Relaxed structures from a DFT study of one K atom on free-standing pristine monolayer 1H-NbS2

They can include metastable forms and reference structures, such as a clean host or a free molecule. Learned potentials proposed many of the starting structures, and made any amorphous part.

A slab (KNb16S32), relaxed in rev-vdW-DF2:
49
Lattice="13.3287 0 0 -6.6643 11.543 0 0 0 17" pbc="T T F"
S 9.999 3.868 5.748
S 1.667 0.971 5.768
S 4.998 0.97 5.787
S 8.322 0.964 5.752
S 11.648 0.98 5.791
S -0.013 3.874 5.765
S 3.33 3.869 5.756
S 6.654 3.862 5.766
S -1.664 6.741 5.759
S 1.654 6.75 5.79
S 4.986 6.738 5.76
S 8.332 6.743 5.786
S -3.334 9.63 5.769
S 0.002 9.628 5.755
S 3.311 9.632 5.766
S 6.664 9.628 5.764
Nb 6.697 1.941 7.332
Nb 0.019 1.955 7.311
Nb 3.332 1.958 7.32
Nb 9.946 1.964 7.318
Nb -1.684 4.827 7.331
Nb 1.675 4.799 7.331
Nb 4.999 4.816 7.33
Nb 8.342 4.784 7.33
Nb -3.301 7.702 7.334
Nb -0.029 7.725 7.337
Nb 3.351 7.711 7.333
Nb 6.645 7.697 7.32
Nb -4.992 10.584 7.315
Nb -1.645 10.564 7.333
Nb 1.647 10.597 7.332
Nb 4.991 10.561 7.31
S 1.677 0.979 8.891
S 4.995 0.976 8.878
S 8.329 0.97 8.91
S 11.641 0.984 8.863
S -0.011 3.861 8.898
S 3.333 3.863 8.906
S 6.655 3.863 8.9
S 9.996 3.86 8.912
S -1.668 6.737 8.915
S 1.659 6.746 8.883
S 4.994 6.738 8.903
S 8.324 6.742 8.877
S -3.343 9.636 8.9
S 0.003 9.634 8.919
S 3.324 9.639 8.9
S 6.663 9.616 8.894
K 13.285 0.03 11.252

A slab (KNb16S32), relaxed in rev-vdW-DF2:
49
Lattice="13.3287 0 0 -6.6643 11.543 0 0 0 17" pbc="T T F"
S 6.666 3.847 5.746
S 1.661 0.967 5.795
S 5.011 0.954 5.77
S 8.314 0.959 5.78
S 11.654 0.967 5.787
S -0.008 3.862 5.758
S 3.326 3.863 5.787
S 9.991 3.863 5.78
S -1.674 6.737 5.787
S 1.659 6.738 5.785
S 4.982 6.731 5.787
S 8.343 6.726 5.77
S -3.322 9.613 5.75
S -0.007 9.624 5.788
S 3.316 9.618 5.758
S 6.657 9.621 5.796
Nb 3.374 1.923 7.326
Nb 9.973 1.937 7.327
Nb -0.006 1.961 7.321
Nb 6.658 1.956 7.339
Nb -1.654 4.802 7.342
Nb 1.648 4.804 7.341
Nb 5.045 4.783 7.338
Nb 8.299 4.799 7.339
Nb -3.342 7.716 7.342
Nb -0.004 7.697 7.346
Nb 3.328 7.713 7.341
Nb 6.686 7.659 7.326
Nb -4.949 10.553 7.321
Nb -1.69 10.579 7.342
Nb 1.679 10.575 7.342
Nb 4.963 10.568 7.321
S 1.674 0.971 8.879
S 5.006 0.963 8.909
S 8.32 0.966 8.901
S 11.647 0.971 8.888
S -0.005 3.848 8.925
S 6.665 3.847 8.936
S 3.331 3.855 8.891
S 9.988 3.855 8.9
S -1.678 6.734 8.906
S 1.665 6.734 8.907
S 4.992 6.731 8.891
S 8.334 6.727 8.909
S -3.335 9.621 8.934
S -0.006 9.629 8.906
S 3.33 9.624 8.925
S 6.661 9.607 8.879
K -6.659 11.539 11.254

A slab (KNb16S32), relaxed in rev-vdW-DF2:
49
Lattice="13.3287 0 0 -6.6643 11.543 0 0 0 17" pbc="T T F"
S 11.622 0.972 5.75
S 1.62 0.989 5.79
S 4.966 0.98 5.765
S 8.299 0.979 5.786
S -0.029 3.877 5.751
S 3.286 3.884 5.764
S 6.631 3.879 5.758
S 9.954 3.872 5.766
S 8.286 6.747 5.756
S -1.697 6.752 5.785
S 1.636 6.75 5.755
S 4.954 6.759 5.789
S -3.364 9.637 5.766
S -0.035 9.638 5.769
S 3.302 9.636 5.757
S 6.61 9.64 5.764
Nb -0.084 1.972 7.317
Nb 3.32 1.966 7.309
Nb 6.63 1.965 7.319
Nb 10 1.95 7.33
Nb -1.687 4.794 7.33
Nb 1.618 4.84 7.332
Nb 4.972 4.809 7.331
Nb 8.301 4.828 7.331
Nb -3.385 7.703 7.319
Nb 0.001 7.709 7.333
Nb 3.27 7.729 7.336
Nb 6.652 7.717 7.331
Nb -5.041 10.571 7.309
Nb -1.691 10.596 7.315
Nb 1.653 10.573 7.333
Nb 4.949 10.608 7.332
S 1.614 0.992 8.862
S 4.976 0.989 8.891
S 8.295 0.986 8.876
S 11.629 0.979 8.911
S -0.032 3.869 8.91
S 3.289 3.869 8.899
S 6.634 3.872 8.903
S 9.955 3.871 8.9
S 1.631 6.747 8.918
S 8.294 6.748 8.904
S -1.705 6.752 8.877
S 4.96 6.756 8.883
S -3.366 9.624 8.89
S -0.044 9.644 8.899
S 3.303 9.642 8.916
S 6.625 9.646 8.899
K 3.262 0.041 11.25
